Tetragonal LaNi3Si from first principles

LaNi3Si was derived from LaPd3Si (P4mm; itself a constructed crystal) by replacing Pd by Ni.

How was it computed?
r2SCAN: meta-GGA DFT (our DFT code), gave the structure
PBEsol: plane-wave DFT (our DFT code), relaxed for itself

Computing times, on virtual CPUs of a shared AMD EPYC server
Method | k-points | One run
r2SCAN (our DFT code) | 10×10×7 | 67 s on 1 CPU
PBEsol (our DFT code) | 10×10×7 | 39 s on 1 CPU
revTPSS (VASP) | 10×10×7 | not given
HSE06 (our DFT code) | 8×8×6 | 57 s on 4 CPUs
PBEsol+DMFT (w2dynamics) | 10×10×8 | not given
One run is the wall time to compute the 5-atom cell from scratch, at fixed geometry with those k-points, plus any analysis of its bands, orbitals and charges, which differs between methods. DMFT's k-points and times are for primitive cells, which can have fewer atoms, and one run covers its bands and all the iterations of its loop.

A machine-learned potential finds that this structure, once disturbed, distorts and gains at least 25 meV per atom. The properties listed below are for a state with no moment on Ni. The plasma energy is the unscreened one, from the bands' slopes on the Fermi surface, which was sampled on a fine grid of its own, and not on the k-mesh. It is not the plasmon's energy, which is shifted by transitions between bands. Among metals that have been measured, Drude fits to optical data mostly come within 10% of such values for simple and noble metals. They are up to about 40% lower for transition metals and their compounds, and lower still for strongly correlated ones. The mean over directions is a root mean square. The product ρλ of resistivity and mean free path follows from the Fermi surface alone, which was sampled on a fine grid of its own, and not on the k-mesh. It assumes one mean free path λ for all electrons, and gives neither ρ nor λ by itself. The smaller it is, the less resistivity a thin film's or wire's surfaces add. As a guide to real films it is rough: among metals that have been measured, fits to resistivity against thickness match it for some, and are larger for most, at times tenfold. The mean over directions is a harmonic one.

Where are the atoms?
The crystal is tetragonal, P4mm (No. 99), with a = 4.044 Å, c = 4.804 Å. Its sites are Si 1b (1/2, 1/2, 0.699); Ni 1b (1/2, 1/2, 0.178), 2c (0, 1/2, 0.479); La 1a (0, 0, 0.002).

What is known of its stability?
At 0 K, PBEsol finds no imaginary vibration at the zone centre, though the machine-learned potential MACE-MPA-0 finds it unstable, with imaginary vibration in a supercell of 40 atoms (down to 60i cm⁻¹).

What does the calculation predict?
Property | Method and value
Formation energy (eV/atom) | r2SCAN gives −0.501, PBEsol gives −0.539
Volume per atom (Å³) | r2SCAN gives 15.71, PBEsol gives 15.32
Drude plasma energy (mean over directions), in eV | r2SCAN gives 3.56, PBEsol gives 3.61
Resistivity times mean free path, ρλ (mean over directions), in 10⁻¹⁶ Ω m² | r2SCAN gives 13.0, PBEsol gives 12.6

It has no band gap in r2SCAN. It has none in HSE06 either. Dynamical mean-field theory (PBEsol+DMFT in w2dynamics; U = 8.5 eV and J = 0.93 eV on Ni d; no 4f states) describes the paramagnet at 600 K. Such results depend on U and J. The paramagnet is a Fermi liquid. It has a mass enhancement of 1.3 and no large unscreened d moment.